Relaxed surfaces of Mn8Sb5Sn3Ca4Na4 (P4mm)

Miller indices refer to the conventional cell with roughly a = 6.3 Å, c = 15.0 Å. A slab's termination, or an adsorbate's site, needn't be the most stable one. Unless it was free, the lattice is the bulk crystal's, which may come from another functional.

A (001) slab (4 Ca, 8 Mn, 4 Na, 5 Sb and 3 Sn atoms), relaxed in r2SCAN with the first 8 atoms held:
24
Lattice="6.3111 0 0 0 6.3111 0 0 0 27.4867" pbc="T T F"
Sb 0 0 11.708
Sn 3.156 3.156 11.758
Ca 3.156 0 12.523
Ca 0 3.156 12.523
Na 3.156 3.156 14.95
Na 0 0 14.965
Sb 3.156 0 15.792
Sb 0 3.156 15.792
Ca 0 0 7.646
Ca 3.156 3.156 7.65
Sn 3.156 0 8.321
Sn 0 3.156 8.321
Mn 1.599 1.599 10.027
Mn 4.713 1.598 10.027
Mn 1.598 4.713 10.027
Mn 4.713 4.713 10.027
Mn 1.58 1.58 17.458
Mn 4.731 1.58 17.459
Mn 1.58 4.731 17.459
Mn 4.731 4.731 17.458
Sb 0 0 19.107
Sb 3.156 3.156 19.117
Na 3.156 0 19.935
Na 0 3.156 19.935
